Relaxed structures from a DFT study of iPrOH adsorbed on bare Ir(111)

They can include metastable forms and reference structures, such as a clean host or a free molecule. Learned potentials proposed many of the starting structures, and made any amorphous part.

A slab (C3H8Ir64O), relaxed in r2SCAN+rVV10 with the first 32 atoms held:
76
Lattice="10.8437 0 0 -5.4218 9.3909 0 0 0 28" pbc="T T F"
Ir 0 1.565 5
Ir 2.711 1.565 5
Ir 5.422 1.565 5
Ir 8.133 1.565 5
Ir -1.355 3.913 5
Ir 1.355 3.913 5
Ir 4.066 3.913 5
Ir 6.777 3.913 5
Ir -2.711 6.261 5
Ir 0 6.261 5
Ir 2.711 6.261 5
Ir 5.422 6.261 5
Ir -4.066 8.608 5
Ir -1.355 8.608 5
Ir 1.355 8.608 5
Ir 4.066 8.608 5
Ir 1.355 0.783 7.213
Ir 4.066 0.783 7.213
Ir 6.777 0.783 7.213
Ir 9.488 0.783 7.213
Ir 0 3.13 7.213
Ir 2.711 3.13 7.213
Ir 5.422 3.13 7.213
Ir 8.133 3.13 7.213
Ir -1.355 5.478 7.213
Ir 1.355 5.478 7.213
Ir 4.066 5.478 7.213
Ir 6.777 5.478 7.213
Ir -2.711 7.826 7.213
Ir 0 7.826 7.213
Ir 2.711 7.826 7.213
Ir 5.422 7.826 7.213
Ir -1.349 2.344 9.388
Ir 1.362 2.345 9.39
Ir 4.073 2.344 9.391
Ir 6.784 2.343 9.391
Ir -2.705 4.692 9.392
Ir 0.007 4.69 9.385
Ir 2.716 4.69 9.385
Ir 5.428 4.693 9.392
Ir -4.061 7.039 9.392
Ir -1.347 7.04 9.392
Ir 1.361 7.045 9.412
Ir 4.068 7.041 9.393
Ir -5.418 9.387 9.389
Ir -2.705 9.387 9.389
Ir 0.012 9.383 9.41
Ir 2.707 9.383 9.415
Ir 0.005 1.562 11.563
Ir 2.714 1.563 11.563
Ir 5.421 1.585 11.561
Ir 8.145 1.578 11.559
Ir -1.349 3.91 11.565
Ir 1.36 3.909 11.564
Ir 4.069 3.912 11.563
Ir 6.784 3.913 11.564
Ir -0.006 6.241 11.559
Ir 2.728 6.241 11.563
Ir -2.706 6.256 11.565
Ir 5.426 6.258 11.566
Ir -4.063 8.606 11.563
Ir -1.37 8.601 11.562
Ir 1.362 8.612 11.617
Ir 4.089 8.604 11.561
O 1.385 8.464 13.841
H 1.589 7.517 13.909
H -0.683 8.57 13.978
H 5.747 1.443 14.165
C 0.184 8.739 14.641
C 5.669 0.796 15.047
H 0.094 6.732 15.425
H 4.758 1.07 15.581
H 6.535 0.982 15.685
C 0.144 7.761 15.79
H -0.745 7.942 16.395
H 1.025 7.875 16.427

A slab (C3H8Ir64O), relaxed in r2SCAN+rVV10 with the first 32 atoms held:
76
Lattice="10.8437 0 0 -5.4218 9.3909 0 0 0 28" pbc="T T F"
Ir 0 1.565 5
Ir 2.711 1.565 5
Ir 5.422 1.565 5
Ir 8.133 1.565 5
Ir -1.355 3.913 5
Ir 1.355 3.913 5
Ir 4.066 3.913 5
Ir 6.777 3.913 5
Ir -2.711 6.261 5
Ir 0 6.261 5
Ir 2.711 6.261 5
Ir 5.422 6.261 5
Ir -4.066 8.608 5
Ir -1.355 8.608 5
Ir 1.355 8.608 5
Ir 4.066 8.608 5
Ir 1.355 0.783 7.213
Ir 4.066 0.783 7.213
Ir 6.777 0.783 7.213
Ir 9.488 0.783 7.213
Ir 0 3.13 7.213
Ir 2.711 3.13 7.213
Ir 5.422 3.13 7.213
Ir 8.133 3.13 7.213
Ir -1.355 5.478 7.213
Ir 1.355 5.478 7.213
Ir 4.066 5.478 7.213
Ir 6.777 5.478 7.213
Ir -2.711 7.826 7.213
Ir 0 7.826 7.213
Ir 2.711 7.826 7.213
Ir 5.422 7.826 7.213
Ir -1.349 2.341 9.383
Ir 1.361 2.343 9.386
Ir 4.072 2.345 9.39
Ir 6.783 2.345 9.392
Ir -2.702 4.693 9.392
Ir 0.004 4.697 9.412
Ir 2.712 4.692 9.392
Ir 5.427 4.691 9.392
Ir -4.059 7.04 9.389
Ir -1.341 7.035 9.414
Ir 1.353 7.035 9.412
Ir 4.07 7.039 9.39
Ir -5.415 9.388 9.389
Ir -2.705 9.387 9.389
Ir 0.005 9.386 9.39
Ir 2.716 9.387 9.39
Ir 0.004 1.562 11.564
Ir 2.714 1.563 11.563
Ir 5.427 1.566 11.563
Ir 8.139 1.565 11.564
Ir -1.363 3.896 11.559
Ir 1.37 3.892 11.562
Ir 4.072 3.908 11.565
Ir 6.782 3.909 11.565
Ir -2.724 6.254 11.56
Ir 0.009 6.265 11.626
Ir 2.737 6.255 11.56
Ir 5.427 6.259 11.563
Ir -4.062 8.605 11.563
Ir -1.36 8.625 11.559
Ir 1.366 8.623 11.558
Ir 4.074 8.608 11.563
H -0.309 5.134 13.93
O -0.206 6.096 13.863
H 2.578 6.279 14.097
H 1.258 8.417 14.076
H -0.341 8.487 14.842
H 1.942 4.836 14.907
C 0.662 8.069 14.93
C 1.998 5.926 14.96
C 0.628 6.563 14.979
H 1.132 8.454 15.837
H 0.077 6.239 15.87
H 2.545 6.202 15.864

A slab (C3H8Ir64O), relaxed in r2SCAN+rVV10 with the first 32 atoms held:
76
Lattice="10.8437 0 0 -5.4218 9.3909 0 0 0 28" pbc="T T F"
Ir 0 1.565 5
Ir 2.711 1.565 5
Ir 5.422 1.565 5
Ir 8.133 1.565 5
Ir -1.355 3.913 5
Ir 1.355 3.913 5
Ir 4.066 3.913 5
Ir 6.777 3.913 5
Ir -2.711 6.261 5
Ir 0 6.261 5
Ir 2.711 6.261 5
Ir 5.422 6.261 5
Ir -4.066 8.608 5
Ir -1.355 8.608 5
Ir 1.355 8.608 5
Ir 4.066 8.608 5
Ir 1.355 0.783 7.213
Ir 4.066 0.783 7.213
Ir 6.777 0.783 7.213
Ir 9.488 0.783 7.213
Ir 0 3.13 7.213
Ir 2.711 3.13 7.213
Ir 5.422 3.13 7.213
Ir 8.133 3.13 7.213
Ir -1.355 5.478 7.213
Ir 1.355 5.478 7.213
Ir 4.066 5.478 7.213
Ir 6.777 5.478 7.213
Ir -2.711 7.826 7.213
Ir 0 7.826 7.213
Ir 2.711 7.826 7.213
Ir 5.422 7.826 7.213
Ir -1.35 2.345 9.389
Ir 1.362 2.345 9.393
Ir 4.072 2.344 9.392
Ir 6.784 2.344 9.389
Ir -2.705 4.701 9.411
Ir 0.003 4.696 9.392
Ir 2.716 4.691 9.391
Ir 5.429 4.693 9.391
Ir -4.052 7.035 9.414
Ir -1.355 7.039 9.412
Ir 1.362 7.041 9.385
Ir 4.073 7.04 9.39
Ir -5.415 9.387 9.39
Ir -2.705 9.385 9.392
Ir 0.008 9.388 9.384
Ir 2.717 9.386 9.39
Ir 0.004 1.561 11.564
Ir 2.716 1.562 11.566
Ir 5.426 1.559 11.564
Ir 8.138 1.56 11.563
Ir -1.339 3.894 11.56
Ir 1.361 3.911 11.566
Ir 4.068 3.908 11.563
Ir 6.767 3.896 11.558
Ir -2.711 6.253 11.617
Ir 0.027 6.257 11.561
Ir 2.715 6.259 11.563
Ir 5.406 6.255 11.561
Ir -4.067 8.621 11.562
Ir -1.345 8.623 11.562
Ir 1.361 8.606 11.564
Ir 4.071 8.606 11.563
O -2.604 6.347 13.843
H -1.872 6.982 13.915
H -1.682 4.492 13.992
H 6.692 4.252 14.128
C -2.269 5.162 14.645
C 7.274 4.505 15.023
H -0.497 6.071 15.474
H 7.472 3.578 15.563
H 6.67 5.168 15.646
C -1.424 5.603 15.816
H -1.155 4.735 16.419
H -1.972 6.306 16.446

A slab (C3H8Ir64O), relaxed in rev-vdW-DF2 with the first 32 atoms held:
76
Lattice="10.9141 0 0 -5.4571 9.4519 0 0 0 28.182" pbc="T T F"
Ir 0 1.575 5.033
Ir 2.729 1.575 5.033
Ir 5.457 1.575 5.033
Ir 8.186 1.575 5.033
Ir -1.364 3.938 5.033
Ir 1.364 3.938 5.033
Ir 4.092 3.938 5.033
Ir 6.821 3.938 5.033
Ir -2.729 6.302 5.033
Ir 0 6.302 5.033
Ir 2.729 6.302 5.033
Ir 5.457 6.302 5.033
Ir -4.092 8.664 5.033
Ir -1.364 8.664 5.033
Ir 1.364 8.664 5.033
Ir 4.092 8.664 5.033
Ir 1.364 0.788 7.26
Ir 4.092 0.788 7.26
Ir 6.821 0.788 7.26
Ir 9.55 0.788 7.26
Ir 0 3.15 7.26
Ir 2.729 3.15 7.26
Ir 5.457 3.15 7.26
Ir 8.186 3.15 7.26
Ir -1.364 5.514 7.26
Ir 1.364 5.514 7.26
Ir 4.092 5.514 7.26
Ir 6.821 5.514 7.26
Ir -2.729 7.877 7.26
Ir 0 7.877 7.26
Ir 2.729 7.877 7.26
Ir 5.457 7.877 7.26
Ir -1.359 2.36 9.45
Ir 0.006 4.721 9.446
Ir 2.733 4.721 9.446
Ir -2.724 9.449 9.45
Ir 1.37 2.361 9.451
Ir 4.098 2.36 9.451
Ir 6.827 2.359 9.452
Ir -2.724 4.723 9.453
Ir 5.462 4.724 9.452
Ir -4.089 7.085 9.453
Ir -1.357 7.086 9.452
Ir 1.369 7.091 9.471
Ir 4.094 7.087 9.453
Ir -5.454 9.449 9.45
Ir 0.012 9.444 9.47
Ir 2.723 9.444 9.474
Ir 0.004 1.573 11.639
Ir 2.731 1.574 11.639
Ir 5.455 1.595 11.636
Ir 8.196 1.588 11.634
Ir -1.359 3.936 11.64
Ir 1.368 3.935 11.64
Ir 4.094 3.938 11.638
Ir 6.826 3.939 11.639
Ir -2.725 6.298 11.64
Ir -0.007 6.283 11.634
Ir 2.744 6.283 11.639
Ir 5.46 6.299 11.642
Ir -4.09 8.663 11.639
Ir -1.379 8.659 11.637
Ir 4.113 8.661 11.637
Ir 1.368 8.67 11.689
O 1.395 8.497 13.946
H 1.583 7.534 13.982
H -0.686 8.621 14.071
H 5.797 1.429 14.299
C 0.185 8.771 14.747
C 5.716 0.765 15.178
H 0.068 6.74 15.5
H 4.801 1.039 15.722
H 6.59 0.938 15.823
C 0.124 7.771 15.884
H 1.003 7.866 16.539
H -0.778 7.951 16.485

A slab (C3H8Ir64O), relaxed in vdW-DF2 with the first 32 atoms held:
76
Lattice="11.2731 0 0 -5.6365 9.7628 0 0 0 29.1088" pbc="T T F"
Ir 0 1.627 5.198
Ir 2.818 1.627 5.198
Ir 5.637 1.627 5.198
Ir 8.455 1.627 5.198
Ir -1.409 4.068 5.198
Ir 1.409 4.068 5.198
Ir 4.227 4.068 5.198
Ir 7.045 4.068 5.198
Ir -2.818 6.509 5.198
Ir 0 6.509 5.198
Ir 2.818 6.509 5.198
Ir 5.637 6.509 5.198
Ir -4.227 8.949 5.198
Ir -1.409 8.949 5.198
Ir 1.409 8.949 5.198
Ir 4.227 8.949 5.198
Ir 1.409 0.814 7.499
Ir 4.227 0.814 7.499
Ir 7.045 0.814 7.499
Ir 9.864 0.814 7.499
Ir 0 3.254 7.499
Ir 2.818 3.254 7.499
Ir 5.637 3.254 7.499
Ir 8.455 3.254 7.499
Ir -1.409 5.695 7.499
Ir 1.409 5.695 7.499
Ir 4.227 5.695 7.499
Ir 7.045 5.695 7.499
Ir -2.818 8.136 7.499
Ir 0 8.136 7.499
Ir 2.818 8.136 7.499
Ir 5.637 8.136 7.499
Ir 0.001 -0.001 9.755
Ir 2.82 0 9.754
Ir -1.406 2.44 9.755
Ir 1.411 2.44 9.757
Ir 4.23 2.439 9.756
Ir 7.048 2.438 9.757
Ir -2.817 4.881 9.759
Ir 0.003 4.879 9.752
Ir 2.82 4.878 9.751
Ir 5.639 4.882 9.758
Ir -4.226 7.32 9.759
Ir -1.405 7.322 9.758
Ir 1.411 7.327 9.781
Ir 4.225 7.323 9.759
Ir 0.009 9.756 9.781
Ir 2.81 9.757 9.783
Ir 0.002 1.627 12.021
Ir 2.82 1.627 12.021
Ir 8.465 1.645 12.015
Ir 5.632 1.651 12.016
Ir -1.405 4.068 12.022
Ir 1.411 4.067 12.022
Ir 4.227 4.069 12.02
Ir 7.049 4.069 12.021
Ir -2.816 6.507 12.023
Ir -0.011 6.49 12.016
Ir 2.834 6.488 12.019
Ir 5.638 6.508 12.024
Ir -4.226 8.95 12.021
Ir -1.43 8.944 12.017
Ir 4.251 8.947 12.017
Ir 1.412 8.957 12.074
H 1.721 7.86 14.532
O 1.511 8.811 14.472
H -0.564 8.926 14.758
H 6.09 1.442 14.885
C 0.333 9.093 15.364
C 6.071 0.797 15.767
H 0.296 7.082 16.191
H 6.979 0.976 16.347
H 5.202 1.073 16.369
C 0.361 8.117 16.538
H 1.274 8.239 17.126
H -0.496 8.302 17.189
